Relaxed structures: amorphous SiO2/HfO2 with an oxide layer of 75% Dy and 25% Ho

Each slab has the added oxide between SiO2 below and HfO2 above. Learned potentials melted, quenched and relaxed it. DFT then relaxed only its middle, for up to 12 steps.

A slab (Dy6Hf24Ho2O108Si24), relaxed in r2SCAN:
164
Lattice="10.5 0 0 0 10.5 0 0 0 29" pbc="T T F"
O 1.267 0.123 5.154
O 6.557 0.323 5.348
O 2.345 2.781 5.325
O 0.49 7.967 5.258
O 9.202 10.196 5.394
O 3.813 0.568 5.465
O 9.549 5.747 5.646
Si 0.176 9.542 5.726
Si 2.338 1.19 5.783
O 1.743 5.409 5.811
O 5.148 8.707 5.754
O 7.135 4.186 5.972
O 4.388 4.452 6.039
Si 0.481 6.482 6.044
Si 5.132 10.328 6.011
O 7.004 6.656 6.067
Si 2.765 4.144 6.181
Si 8.097 5.47 6.347
Si 7.849 10.387 6.279
Si 6.256 7.944 6.686
Si 5.749 4.013 6.862
O 7.51 8.94 6.95
O 0.181 9.492 7.34
O 1.971 1.234 7.367
O 5.652 2.505 7.416
O 7.8 0.941 7.54
O 5.297 0.058 7.636
O 0.517 6.892 7.618
O 2.685 3.723 7.751
O 8.501 5.274 7.922
O 5.387 7.601 8.016
Si 6.307 1.23 8.188
O 5.978 4.854 8.253
Si 0.326 8.301 8.408
Si 2.272 2.344 8.496
Si 5.089 8.876 8.929
Si 7.527 4.585 9.018
O 3.572 9.212 9.02
O 0.744 2.707 9.082
O 8.36 3.168 9.152
O 9.449 8.64 9.265
O 1.432 8.252 9.54
O 9.561 0.845 9.579
O 3.221 1.829 9.677
O 6.324 1.393 9.753
Si 9.774 2.453 9.791
O 6.04 9.086 10.117
Si 2.662 8.845 10.341
Si 9.45 9.915 10.309
O 7.399 5.25 10.497
O 5.588 3.538 11.146
Si 3.12 1.232 11.229
Si 5.922 1.957 11.231
O 3.338 7.662 11.196
O 2.611 10.201 11.166
O 9.762 2.945 11.303
O 0.181 9.666 11.34
O 8.255 9.941 11.396
O 4.682 1.071 11.69
Si 6.358 4.86 11.731
O 5.359 6.15 11.795
Ho 6.757 8.522 12.079
O 2.383 2.132 12.274
O 7.047 1.771 12.368
Si 4.12 7.026 12.471
O 8.65 7.735 12.799
O 7.067 4.549 13.144
Hf 9.768 9.695 13.055
Dy 9.015 3.284 13.211
O 4.944 8.133 13.294
O 3.112 6.202 13.397
O 8.94 0.955 13.738
Si 7.294 0.915 13.777
O 6.886 9.874 13.804
O 0.859 10.441 13.986
O 9.639 5.704 14.27
Si 8.905 7.142 14.302
Dy 1.994 1.978 14.37
O 0.293 3.187 14.386
O 10.006 8.319 14.754
O 6.903 1.869 14.998
Si 3.315 6.079 15.041
O 4.732 5.374 15.339
O 7.613 7.317 15.257
O 2.105 5.095 15.537
Ho 5.502 8.536 15.5
Dy 6.405 4.04 15.558
O 4.825 0.032 15.746
O 3.348 7.558 15.729
Hf 0.08 4.629 15.786
Hf 0.568 9.697 15.911
O 3.538 2.754 15.976
O 8.639 3.817 16.018
O 1.827 0.697 16.234
Hf 3.619 0.88 16.969
O 9.585 10.072 17.135
Dy 7.708 0.952 17.189
O 0.948 3.36 17.282
O 9.84 5.749 17.332
O 1.465 8.703 17.287
O 6.878 9.436 17.377
O 6.574 2.899 17.489
Hf 2.888 4.036 17.549
O 5.234 7.516 17.513
Dy 8.202 7.61 17.54
O 7.097 5.685 17.577
O 2.215 5.981 17.894
Hf 3.159 7.774 17.997
Hf 8.376 4.17 18.096
O 3.862 9.8 18.283
O 9.087 2.168 18.414
O 3.747 2.227 18.515
O 4.563 4.594 18.6
Hf 0.515 6.07 19.135
Hf 5.723 6.149 19.123
O 9.711 7.622 19.083
Hf 5.651 9.265 19.081
Dy 0.374 9.457 19.103
Hf 0.418 2.645 19.193
Hf 5.533 2.74 19.21
O 6.414 0.815 19.286
O 9.76 4.429 19.521
O 1.344 0.907 19.563
O 1.832 4.151 19.596
O 7.047 7.771 19.576
O 6.932 4.275 19.692
O 4.388 7.633 19.696
O 1.757 7.788 19.662
O 0.539 2.544 21.288
O 5.785 2.55 21.293
O 0.53 6.048 21.291
O 5.782 6.044 21.278
O 0.532 9.538 21.293
O 5.785 9.539 21.286
O 3.063 2.542 21.486
O 8.312 2.546 21.481
O 3.056 6.044 21.48
O 8.31 6.046 21.49
O 3.06 9.542 21.481
O 8.311 9.547 21.494
Hf 1.948 0.792 21.772
Hf 7.199 0.796 21.777
Hf 1.946 4.293 21.771
Hf 7.196 4.296 21.771
Hf 1.942 7.793 21.775
Hf 7.198 7.795 21.771
Hf 4.531 2.543 22.876
Hf 9.782 2.546 22.87
Hf 4.533 6.043 22.863
Hf 9.781 6.045 22.879
Hf 4.531 9.54 22.869
Hf 9.783 9.544 22.88
O 0.576 0.795 23.243
O 5.824 0.793 23.244
O 0.576 4.297 23.243
O 5.825 4.3 23.244
O 5.824 7.79 23.239
O 3.385 0.791 23.299
O 8.636 0.802 23.305
O 3.384 4.295 23.297
O 8.634 4.294 23.3
O 0.575 7.796 23.253
O 3.384 7.793 23.296
O 8.633 7.796 23.305

A slab (Dy6Hf24Ho2O108Si24), relaxed in r2SCAN:
164
Lattice="10.5 0 0 0 10.5 0 0 0 29" pbc="T T F"
O 7.506 3.908 5.248
O 5.923 6.235 5.438
O 10.264 2.8 5.525
Si 8.931 3.667 6.034
Si 6.281 4.722 6.009
O 4.933 3.802 6.081
O 3.517 6.931 6.066
O 5.306 8.948 6.08
O 1.143 0.468 6.155
O 2.437 2.69 6.162
O 9.44 5.187 6.344
Si 5.055 7.336 6.303
O 4.754 1.205 6.373
Si 0.943 2.064 6.441
O 1.452 8.335 6.561
Si 3.985 2.627 6.71
O 1.377 5.684 6.886
Si 4.836 10.209 7.038
Si 2.263 7.018 7.07
Si 1.723 9.815 7.14
O 8.547 2.899 7.417
O 6.855 5.044 7.498
O 3.308 9.922 7.465
Si 10.419 5.594 7.565
O 5.298 7.05 7.89
O 0.447 2.175 8.01
O 3.798 2.827 8.315
O 10.167 6.987 8.342
O 5.816 10.239 8.344
Si 6.586 6.3 8.483
O 7.691 7.498 8.548
Si 9.658 3 8.595
O 2.628 7.058 8.65
O 1.031 9.946 8.562
O 10.247 4.505 8.747
Si 9.103 7.538 9.401
Si 3.384 3.528 9.744
O 3.754 5.125 9.795
O 6.655 5.565 9.941
O 8.85 2.727 9.983
Si 6.015 10.164 9.957
Si 2.905 6.458 10.117
O 9.879 8.805 10.113
Si 0.664 9.85 10.081
O 6.96 0.957 10.217
O 1.88 3.412 10.263
O 8.998 6.468 10.649
O 6.874 8.91 10.584
O 4.517 10.097 10.637
O 0.242 0.779 10.669
O 4.494 2.856 10.703
O 1.514 6.275 10.925
O 3.836 7.544 10.913
O 1.886 9.246 11.018
Si 7.707 2.088 11.092
Ho 0.312 4.46 11.282
Si 7.609 5.715 11.254
Si 3.515 9.058 11.398
O 8.26 4.385 11.914
Si 7.207 8.394 12.132
Si 10.387 1.119 12.238
O 8.787 1.583 12.212
O 6.489 2.488 12.158
O 6.853 6.771 12.231
Si 4.816 2.82 12.267
Dy 0.219 7.854 12.504
O 8.704 8.485 12.604
O 0.585 2.508 12.773
O 3.647 9.159 13.012
O 6.246 9.293 13.032
O 3.671 2.008 13.05
O 4.819 4.281 13.066
O 0.156 5.607 13.113
O 0.137 10.287 13.06
Dy 8.372 3.299 13.963
Si 4.966 9.327 14.037
Hf 2.08 2.435 14.435
O 0.361 7.829 14.617
Si 4.988 4.078 14.687
O 6.354 3.199 14.849
O 5.042 0.156 14.883
O 8.569 1.367 15.007
O 5.095 8.031 15.003
O 8.512 5.259 15.103
Hf 10.467 5.845 15.084
O 1.433 0.919 15.268
O 0.823 3.839 15.349
Dy 10.135 10.127 15.26
O 3.717 3.391 15.433
O 5.191 5.464 15.492
Dy 6.598 1.237 15.837
Dy 7.016 6.819 15.819
Dy 3.417 6.819 15.931
O 8.505 8.589 16.054
O 1.496 6.046 16.317
O 9.829 0.009 17.544
Hf 1.41 4.324 17.541
O 3.821 0.367 17.614
O 6.89 2.715 17.585
O 9.959 5.439 17.61
O 3.428 8.084 17.595
O 6.679 0.036 17.731
O 6.924 5.389 17.671
O 3.355 5.495 17.734
O 6.487 7.972 17.675
Ho 4.915 3.995 17.919
Hf 8.284 9.243 17.925
O 10.386 2.926 18.067
O 2.761 2.963 18.138
Hf 8.508 3.977 18.191
Hf 4.913 9.295 18.159
Hf 10.115 1.204 19.174
Hf 3.29 1.348 19.193
O 8.599 7.706 19.161
Hf 6.708 1.436 19.331
Hf 6.629 6.611 19.302
Hf 10.301 6.575 19.331
Hf 3.137 6.802 19.271
O 1.345 7.739 19.292
O 5.024 2.5 19.457
O 8.433 2.511 19.591
O 1.4 5.165 19.582
O 4.912 7.823 19.646
O 1.443 0.527 19.665
O 5.081 5.271 19.712
O 8.425 10.469 19.731
O 8.437 5.213 19.78
O 5.022 10.479 19.817
O 3.214 1.165 21.409
O 6.715 1.169 21.409
O 10.216 1.164 21.41
O 3.213 6.413 21.393
O 6.711 6.417 21.392
O 10.217 6.413 21.396
O 3.214 3.883 21.594
O 6.716 3.888 21.596
O 10.218 3.883 21.592
O 3.214 9.138 21.6
O 6.716 9.142 21.604
O 10.214 9.137 21.6
Hf 1.467 5 21.875
Hf 4.964 4.999 21.874
Hf 8.468 4.999 21.872
Hf 1.464 10.252 21.892
Hf 4.965 10.252 21.891
Hf 8.466 10.253 21.893
Hf 3.215 2.415 22.991
Hf 6.716 2.417 22.991
Hf 10.217 2.417 22.991
Hf 3.213 7.659 22.982
Hf 6.714 7.66 22.982
Hf 10.214 7.661 22.983
O 8.463 6.365 23.346
O 1.468 1.118 23.368
O 4.966 1.117 23.367
O 8.466 1.12 23.368
O 1.465 3.562 23.41
O 4.964 3.56 23.407
O 8.468 3.562 23.406
O 1.468 6.364 23.352
O 4.963 6.362 23.35
O 1.462 8.805 23.413
O 4.963 8.803 23.411
O 8.465 8.805 23.415

A slab (Dy6Hf24Ho2O108Si24), relaxed in r2SCAN:
164
Lattice="10.5 0 0 0 10.5 0 0 0 29" pbc="T T F"
O 0.204 5.249 5.223
O 2.096 7.242 5.356
O 9.776 2.42 5.478
O 7.091 1.838 5.624
O 10 7.893 5.579
O 7.37 8.236 5.562
O 4.869 7.239 5.692
O 8.949 10.359 5.687
Si 0.604 6.722 5.844
Si 8.625 1.405 6.11
Si 10.411 3.842 6.06
O 4.255 3.054 6.228
Si 3.409 7.758 6.201
Si 8.78 8.806 6.16
O 3.461 9.398 6.226
Si 6.324 7.329 6.414
Si 5.748 2.313 6.511
O 1.421 3.504 6.643
O 7.015 5.874 6.603
O 5.224 0.851 7.032
O 9.135 4.276 6.973
Si 2.862 2.906 7.15
O 2.651 1.291 7.219
Si 3.783 0.12 7.257
O 6.499 3.457 7.383
Si 7.624 4.631 7.427
O 0.657 6.54 7.461
O 3.221 7.095 7.679
O 8.755 1.414 7.753
O 8.639 8.682 7.809
O 6.136 8.044 7.878
Si 1.826 6.92 8.503
O 3.176 3.6 8.608
O 3.758 9.966 8.718
Si 7.291 8.768 8.768
O 7.843 4.937 8.991
O 7.026 10.352 9.016
Si 8.072 1.133 9.231
O 1.586 8.268 9.418
O 4.611 1.728 9.667
O 7.313 2.448 9.778
O 1.937 5.964 9.845
Si 4.086 3.23 9.898
O 5.351 4.203 10.029
Si 4.039 0.261 10.061
Si 7.012 4.024 10.106
O 7.448 8.198 10.296
O 9.209 0.864 10.393
O 2.515 0.506 10.643
Si 2.092 7.382 10.705
O 3.654 7.587 11.035
O 4.971 10.13 11.165
O 3.164 3.082 11.316
O 7.432 4.513 11.537
Si 2.306 1.693 11.707
O 0.745 2.073 11.719
Si 9.853 1.196 11.866
Si 7.325 8.21 11.929
O 1.236 7.577 12.028
O 5.923 7.409 12.376
Si 4.29 7.275 12.495
O 8.393 7.22 12.601
O 10.228 10.297 12.652
O 7.202 9.611 12.78
O 8.94 1.97 12.961
O 4.079 5.768 12.963
O 2.925 1.098 13.101
Dy 10.265 6.197 13.142
Dy 5.025 10.326 13.209
Ho 6.865 5.365 13.334
Dy 1.565 9.34 13.385
O 3.761 8.521 13.455
Dy 3.106 3.992 13.823
O 1.042 4.516 13.903
O 5.777 3.516 14.037
O 8.791 4.855 13.967
Dy 8.454 0.288 14.275
O 0.411 7.883 14.453
O 6.19 0.96 14.708
Ho 9.922 3.431 14.945
O 10.481 1.163 15.174
Si 6.307 2.507 15.187
O 3.706 5.034 15.561
O 2.351 2.281 15.689
O 7.86 2.549 15.758
O 2.002 9.986 15.782
Si 1.372 1.022 15.924
O 6.431 5.651 15.907
O 9.23 6.345 16.132
O 8.71 9.433 16.068
Si 5.115 4.768 16.243
Hf 10.137 8.031 16.218
O 5.349 3.088 16.447
O 9.866 3.66 17.315
O 1.347 0.966 17.628
Hf 7.85 6.267 17.552
O 1.201 7.87 17.677
O 6.641 7.947 17.739
Dy 2.933 2.705 17.842
O 4.642 5.124 17.793
O 9.286 0.843 17.86
O 6.779 0.946 17.858
Hf 8.201 2.598 17.95
Hf 2.541 9.64 17.883
O 1.862 4.611 17.962
O 7.248 4.415 18.105
O 9.072 7.974 18.066
Hf 8.043 9.754 18.108
O 3.844 8.136 18.203
O 3.932 0.471 18.317
Hf 2.913 6.261 18.403
Hf 0.207 4.274 19.149
O 9.576 5.938 19.174
Hf 0.117 0.963 19.402
Hf 5.527 1.114 19.386
O 4.448 2.861 19.372
Hf 5.691 4.461 19.448
Hf 5.535 7.808 19.398
Hf 0.007 7.799 19.464
O 9.488 2.677 19.625
O 1.594 9.688 19.686
O 9.463 9.693 19.705
O 1.556 2.588 19.751
O 6.839 6.289 19.798
O 6.526 9.67 19.78
O 6.883 2.656 19.854
O 4.257 6.17 19.875
O 1.55 6.351 19.878
O 0.415 0.946 21.501
O 5.663 0.945 21.502
O 0.414 4.445 21.499
O 5.663 4.446 21.504
O 5.664 7.944 21.5
O 0.413 7.951 21.5
O 2.943 0.95 21.695
O 8.193 0.943 21.701
O 2.942 4.449 21.697
O 8.19 4.442 21.697
O 8.191 7.947 21.699
O 2.941 7.951 21.693
Hf 1.828 2.699 21.984
Hf 7.077 2.692 21.987
Hf 1.828 6.2 21.981
Hf 7.078 6.194 21.986
Hf 1.825 9.7 21.982
Hf 7.077 9.695 21.987
Hf 4.411 0.946 23.087
Hf 9.665 0.944 23.089
Hf 4.414 4.447 23.089
Hf 9.665 4.444 23.084
Hf 4.411 7.948 23.084
Hf 9.664 7.947 23.087
O 0.459 2.698 23.457
O 3.266 2.699 23.513
O 5.708 2.695 23.461
O 8.518 2.696 23.514
O 0.46 6.199 23.454
O 3.268 6.2 23.508
O 5.71 6.199 23.46
O 8.52 6.194 23.509
O 0.455 9.7 23.456
O 3.261 9.699 23.512
O 5.702 9.695 23.454
O 8.513 9.696 23.52

A slab (Dy6Hf24Ho2O108Si24), relaxed in r2SCAN:
164
Lattice="10.5 0 0 0 10.5 0 0 0 29" pbc="T T F"
O 7.592 0.254 5.278
O 5.003 0.852 5.268
O 8.409 8.034 5.283
O 10.147 10.115 5.504
O 2.281 0.068 5.554
O 4.732 4.597 5.718
O 7.334 5.437 5.655
O 6.743 2.852 5.823
Si 8.635 9.6 5.805
Si 6.46 1.243 5.938
O 3.147 2.494 6.021
O 2.041 4.934 5.991
Si 3.574 0.929 6.066
O 9.927 5.965 6.088
Si 8.407 6.592 6.113
Si 6.264 4.363 6.273
Si 3.355 4.049 6.406
Si 0.918 10.482 6.452
Si 0.693 5.272 6.859
O 0.814 1.424 7.175
O 8.428 9.501 7.415
O 3.861 0.274 7.542
O 6.341 0.931 7.53
O 0.218 3.897 7.524
O 7.872 6.981 7.606
O 5.873 8.886 7.721
O 0.94 9.397 7.656
O 6.105 4.55 7.905
O 3.555 4.084 8.032
O 1.153 6.205 8.087
Si 7.405 8.448 8.11
Si 5.293 10.36 8.183
Si 0.314 2.493 8.265
O 9.287 2.164 8.658
Si 4.897 4.13 8.945
Si 0.681 9.361 9.299
O 1.19 2.631 9.587
Si 0.812 6.546 9.6
O 0.013 7.925 9.618
O 10.044 10.421 9.559
O 7.406 8.605 9.735
O 4.702 5.575 9.815
O 5.284 10.264 9.796
Si 9.106 1.15 9.931
O 5.422 3.2 10.134
O 7.584 0.709 10.165
O 10.299 5.434 10.194
O 2.249 6.735 10.37
O 1.857 9.507 10.45
Si 6.722 9.895 10.487
O 2.669 4.312 10.82
Si 3.416 5.726 10.834
Si 1.528 3.22 11.038
O 9.612 1.708 11.331
Dy 6.161 4.559 11.622
Si 9.756 5.049 11.68
O 2.244 2.026 11.778
O 8.34 4.252 11.773
O 6.571 9.584 12.042
O 0.386 3.87 12.062
Si 1.716 9.288 12.103
O 4.238 5.846 12.234
O 0.189 9.456 12.571
O 9.739 6.255 12.694
O 2.223 7.919 12.873
O 2.664 10.364 12.908
Si 2.217 1.373 13.23
Dy 9.251 2.336 13.179
Si 6.827 9.911 13.617
O 6.316 3.737 13.683
O 7.442 0.95 13.78
O 0.765 1.712 13.938
Dy 10.408 7.812 13.917
O 3.343 2.102 14.171
Dy 3.48 6.683 14.171
O 7.666 8.728 14.286
O 5.311 10.072 14.289
Dy 5.451 1.873 14.635
O 5.743 6.133 14.762
O 1.421 6.375 14.872
Si 6.323 4.654 15.073
O 0.161 4.073 15.679
O 2.224 0.166 15.763
O 7.77 4.817 15.75
Hf 3.888 9.796 15.841
Ho 1.724 2.301 15.896
Ho 7.327 7.347 15.927
O 9.53 7.697 15.95
O 5.3 3.759 16.014
Si 1.209 5.282 16.017
O 3.907 7.814 16.026
O 2.645 4.466 16.131
O 4.975 0.888 16.531
Dy 9.292 4.199 17.45
O 0.601 5.934 17.42
O 6.186 8.535 17.458
O 0.385 2.198 17.663
Hf 4.147 4.302 17.709
O 8.291 2.184 17.794
O 2.974 2.486 17.837
O 0.575 9.568 17.834
O 8.376 6.29 17.865
Hf 9.841 7.832 17.901
O 8.551 9.477 17.902
O 3.133 6.053 18.024
O 3.576 9.591 18.01
O 5.621 5.726 18.11
Hf 4.461 7.605 18.209
Hf 9.742 0.633 18.312
Hf 4.404 1.081 18.415
O 5.394 2.915 18.705
Hf 7.082 9.29 19.308
O 6.001 0.51 19.413
Hf 7.163 2.329 19.419
Hf 1.593 2.555 19.424
O 0.47 4.23 19.405
Hf 1.686 5.88 19.409
Hf 7.131 6.118 19.427
Hf 1.873 9.464 19.394
O 0.682 7.646 19.472
O 7.976 4.221 19.719
O 0.605 0.725 19.776
O 3.073 4.19 19.807
O 5.827 7.726 19.783
O 8.436 0.68 19.913
O 3.078 0.764 19.909
O 8.427 7.747 19.882
O 3.154 7.802 19.868
O 1.949 2.464 21.526
O 7.198 2.467 21.537
O 1.946 5.968 21.53
O 7.194 5.97 21.542
O 1.945 9.459 21.526
O 7.192 9.463 21.538
O 4.478 2.463 21.727
O 9.725 2.465 21.731
O 4.477 5.963 21.724
O 9.723 5.965 21.73
O 4.474 9.461 21.732
O 9.721 9.46 21.735
Hf 3.364 0.712 22.009
Hf 8.613 0.712 22.02
Hf 3.363 4.212 22.008
Hf 8.611 4.213 22.023
Hf 3.36 7.711 22.011
Hf 8.607 7.713 22.025
Hf 0.703 2.461 23.114
Hf 5.948 2.462 23.12
Hf 0.697 5.961 23.116
Hf 5.942 5.962 23.123
Hf 0.701 9.459 23.115
Hf 5.946 9.461 23.123
O 1.996 0.709 23.479
O 4.801 0.713 23.543
O 7.243 0.714 23.491
O 10.056 0.713 23.543
O 1.996 4.208 23.483
O 4.799 4.215 23.54
O 7.242 4.21 23.498
O 10.055 4.215 23.545
O 1.996 7.714 23.489
O 4.799 7.709 23.543
O 7.242 7.717 23.503
O 10.054 7.71 23.547

A slab (Dy6Hf24Ho2O108Si24), relaxed in r2SCAN:
164
Lattice="10.5 0 0 0 10.5 0 0 0 29" pbc="T T F"
O 1.678 7.81 5.041
O 2.26 10.498 5.274
O 1.025 2.388 5.484
O 1.518 5.007 5.539
O 9.948 6.637 5.506
O 4.038 8.484 5.693
O 7.526 5.428 5.812
Si 1.042 6.544 5.823
Si 2.509 8.99 5.799
Si 2.102 1.363 6.149
O 3.497 2.172 6.139
O 5.747 3.474 6.214
O 9.637 4.157 6.232
O 5.216 6.1 6.174
O 5.687 0.768 6.299
Si 0.705 3.779 6.258
Si 9.001 5.64 6.361
Si 6.244 4.941 6.66
Si 4.938 7.596 6.702
Si 4.978 2.168 6.753
O 6.199 8.6 6.974
O 1.365 6.654 7.422
O 2.074 9.091 7.352
Si 6.011 10.142 7.44
O 1.629 1.094 7.697
O 0.963 3.523 7.861
O 8.922 6.267 7.853
O 7.383 0.137 8.108
O 4.189 7.248 8.07
O 9.574 1.588 8.157
O 6.573 4.87 8.267
Si 1.471 7.997 8.347
O 4.911 2.234 8.396
Si 0.591 2.062 8.501
O 4.709 10.22 8.466
O 10.448 8.305 8.774
Si 8.236 1.189 8.976
O 7.366 2.501 9.199
Si 9.39 7.144 9.164
Si 4.385 1.023 9.409
Si 7.053 4.016 9.583
Si 3.875 7.414 9.633
O 2.33 7.86 9.702
O 8.214 8.058 9.838
O 2.887 0.724 10.05
O 0.612 2.101 10.071
O 4.062 5.936 10.212
O 8.448 0.336 10.332
O 10.103 6.234 10.326
O 8.37 4.477 10.396
O 4.812 8.396 10.522
O 5.894 4.138 10.685
Si 8.372 9.308 10.896
O 4.926 1.357 10.961
Si 5.036 5.324 11.321
Si 9.518 5.095 11.35
Si 3.372 1.187 11.601
Si 0.849 2.472 11.594
O 9.74 9.217 11.747
O 0.204 3.976 11.756
O 7.025 9.123 11.806
O 2.45 2.545 11.919
O 6.044 6.532 11.913
Si 5.707 8.182 11.871
O 0.342 1.194 12.47
O 4.13 4.733 12.467
O 9.103 5.61 12.819
O 3.186 0.331 12.957
Si 10.238 10.208 12.962
O 4.935 8.567 13.206
O 8.957 0.093 13.836
O 2.672 6.587 13.808
O 0.791 9.358 13.845
Si 3.654 5.297 13.929
Dy 0.689 5.138 14.131
Ho 7.179 6.093 14.177
Dy 2.944 8.855 14.191
O 2.777 4.063 14.533
O 6.569 1.948 14.631
O 0.198 3.137 14.612
Dy 1.919 1.874 14.726
O 5.051 5.447 14.729
O 7.515 8.065 14.722
Dy 6.25 10.191 14.67
Dy 8.879 1.916 15.239
Dy 9.284 8.834 15.633
O 4.17 10.038 15.583
Ho 5.255 3.26 15.727
O 0.29 6.443 15.704
O 7.446 4.881 15.836
O 0.403 0.724 15.863
O 7.837 0.036 16.032
O 3.398 2.009 16.292
O 5.884 1.802 17.425
O 8.966 7.203 17.373
Hf 4.084 0.465 17.488
O 9.087 1.868 17.515
O 2.438 7.242 17.481
O 5.44 4.402 17.592
O 2.226 4.678 17.612
Hf 0.519 5.955 17.644
O 5.697 6.947 17.566
O 5.824 9.753 17.634
O 2.199 10.077 17.639
O 9.385 4.66 17.688
Hf 7.494 5.768 17.719
O 9.344 9.715 17.733
Hf 0.389 0.524 17.849
Hf 7.468 0.535 17.994
Hf 3.963 5.956 18.028
O 3.844 2.068 18.992
O 0.67 2.151 18.953
Hf 5.691 3.093 19.129
Hf 9.246 3.269 19.095
O 0.478 7.329 19.13
Hf 5.756 8.371 19.135
Hf 2.275 8.567 19.092
Hf 2.262 3.382 19.176
Hf 9.167 8.306 19.175
O 7.461 2.036 19.429
O 7.444 4.535 19.423
O 7.462 7.221 19.393
O 3.985 7.301 19.497
O 4.006 9.827 19.466
O 0.508 4.585 19.627
O 3.973 4.607 19.635
O 0.536 9.835 19.612
O 7.513 9.764 19.598
O 2.242 8.674 21.239
O 5.739 8.676 21.24
O 9.242 8.679 21.238
O 2.24 3.424 21.251
O 5.742 3.424 21.252
O 9.242 3.425 21.254
O 2.241 0.7 21.434
O 5.741 0.701 21.438
O 9.241 0.705 21.436
O 2.242 5.948 21.445
O 5.742 5.949 21.444
O 9.242 5.951 21.434
Hf 0.491 4.833 21.735
Hf 3.991 4.834 21.736
Hf 7.492 4.833 21.736
Hf 0.49 10.086 21.721
Hf 3.99 10.084 21.72
Hf 7.491 10.087 21.721
Hf 2.241 2.166 22.83
Hf 5.741 2.166 22.832
Hf 9.242 2.167 22.834
Hf 2.242 7.422 22.827
Hf 5.743 7.423 22.826
Hf 9.242 7.421 22.821
O 0.492 3.46 23.206
O 3.99 3.459 23.205
O 7.49 3.459 23.208
O 0.49 8.712 23.192
O 3.989 8.713 23.193
O 7.488 8.712 23.189
O 0.491 1.017 23.252
O 3.99 1.018 23.25
O 7.491 1.017 23.254
O 0.487 6.272 23.256
O 3.992 6.273 23.259
O 7.495 6.273 23.256

A slab (Dy6Hf24Ho2O108Si24), relaxed in r2SCAN:
164
Lattice="10.5 0 0 0 10.5 0 0 0 29" pbc="T T F"
O 5.72 2.302 5.122
O 0.426 2.668 5.058
O 3.056 2.138 5.18
O 8.345 2.953 5.21
O 6.562 4.777 5.688
Si 6.883 3.196 5.818
Si 9.728 3.36 5.918
Si 4.426 1.811 5.971
Si 1.737 2.535 6.013
O 10.031 4.957 6.043
O 4.343 6.039 6.013
O 3.531 8.483 6.091
O 1.696 6.511 6.191
O 4.562 0.267 6.347
Si 3.181 6.99 6.593
Si 5.746 5.693 6.737
O 1.871 3.975 6.782
Si 0.891 5.282 6.883
O 1.403 1.349 7.09
O 6.633 6.939 7.225
Si 4.098 9.515 7.214
O 4.299 2.592 7.394
O 6.863 2.815 7.412
O 9.836 2.84 7.472
O 9.449 0.381 7.947
Si 0.095 1.511 8.045
O 5.412 4.876 8.098
O 5.341 8.984 8.103
Si 5.512 3.273 8.213
O 3.284 7.019 8.227
O 7.892 8.933 8.275
O 0.522 5.616 8.422
Si 6.588 8.017 8.429
O 2.936 9.624 8.365
Si 8.523 10.189 9.095
Si 2.754 8.231 9.171
O 1.184 7.996 9.415
O 0.645 1.699 9.541
O 7.53 0.842 9.694
O 5.526 2.633 9.681
Si 0.589 6.523 9.748
O 6.454 7.363 9.901
O 9.285 9.493 10.337
O 9.672 6.858 10.433
O 3.567 8.097 10.524
Si 6.648 1.875 10.607
O 1.587 5.834 10.841
Si 0.699 1.949 11.123
O 7.511 3.206 11.113
Si 9.419 8.22 11.334
O 0.579 3.545 11.386
Si 6.583 7.311 11.506
O 2.281 1.583 11.735
O 5.962 1.114 11.826
O 6.344 5.701 11.934
O 10.27 1.008 11.973
Si 1.415 4.773 12.027
O 7.968 7.91 12.024
Si 3.793 8.047 12.111
Si 7.36 4.356 12.227
O 5.465 8.271 12.245
O 8.784 5.015 12.524
O 0.029 8.473 12.457
O 2.83 4.05 12.588
O 3.213 9.444 12.695
O 3.486 6.672 12.834
Ho 1.106 10.193 13.044
Si 2.607 2.482 13.07
Dy 5.076 0.054 13.428
O 0.684 5.315 13.364
O 6.671 3.782 13.571
Dy 4.755 5.117 13.731
O 1.277 2.267 13.939
Si 9.625 5.308 13.873
O 3.9 2.068 13.987
O 9.295 6.608 14.683
O 6.792 0.481 14.943
O 9.41 4.022 14.897
O 5.429 6.65 14.924
O 1.019 9.821 15.133
O 4.013 9.631 15.273
Dy 7.542 2.788 15.446
O 2.444 4.259 15.639
Hf 0.494 2.866 15.701
Dy 0.144 7.913 15.662
O 5.522 3.794 15.977
O 2.39 7.175 16.035
Hf 4.398 7.825 16.006
O 8.738 9.264 16.037
Hf 3.771 2.769 16.137
Si 7.303 9.956 16.092
O 9.501 1.71 16.193
O 1.976 1.769 16.451
O 6.207 8.907 16.693
Dy 2.438 10.205 16.772
Hf 2.242 5.554 17.247
O 4.35 1.221 17.361
O 7.339 0.456 17.515
O 4.274 6.311 17.536
O 0.244 6.397 17.461
O 7.674 3.693 17.598
O 0.493 3.842 17.646
O 0.728 9.015 17.714
Dy 9.638 10.481 17.688
O 7.54 6.217 17.837
O 3.766 3.839 17.889
O 3.957 8.923 17.941
Hf 5.834 4.952 18.018
Hf 9.264 5.087 18.187
Hf 5.496 10.271 18.262
O 2.195 1.324 19.102
O 2.219 6.428 19.141
O 9.603 1.374 19.262
Ho 7.575 2.264 19.334
Hf 0.57 7.761 19.301
Hf 3.871 2.425 19.391
Hf 0.678 2.62 19.411
Hf 3.912 7.519 19.414
Hf 7.548 7.514 19.452
O 9.128 8.977 19.533
O 5.587 1.195 19.628
O 5.728 6.44 19.57
O 5.77 3.782 19.662
O 9.338 6.473 19.652
O 9.332 3.868 19.81
O 5.939 8.98 19.766
O 2.266 8.812 19.941
O 2.301 3.751 19.96
O 0.531 2.607 21.497
O 4.033 2.607 21.494
O 7.541 2.605 21.497
O 0.53 7.858 21.486
O 4.032 7.859 21.487
O 7.536 7.854 21.489
O 0.529 5.132 21.689
O 4.03 5.131 21.69
O 7.533 5.131 21.69
O 0.53 10.385 21.681
O 4.035 10.385 21.683
O 7.534 10.382 21.678
Hf 2.278 4.018 21.98
Hf 5.781 4.019 21.981
Hf 9.281 4.014 21.984
Hf 2.28 9.271 21.967
Hf 5.783 9.268 21.971
Hf 9.282 9.265 21.967
Hf 7.534 1.347 23.076
Hf 0.53 1.35 23.077
Hf 4.034 1.354 23.076
Hf 0.529 6.606 23.073
Hf 4.029 6.607 23.073
Hf 7.532 6.604 23.076
O 2.278 7.898 23.439
O 5.777 7.9 23.445
O 9.281 7.897 23.445
O 2.281 0.204 23.496
O 5.786 0.203 23.499
O 9.28 0.198 23.497
O 2.283 2.645 23.451
O 5.781 2.646 23.451
O 9.282 2.642 23.459
O 2.278 5.457 23.504
O 5.781 5.459 23.503
O 9.279 5.455 23.506
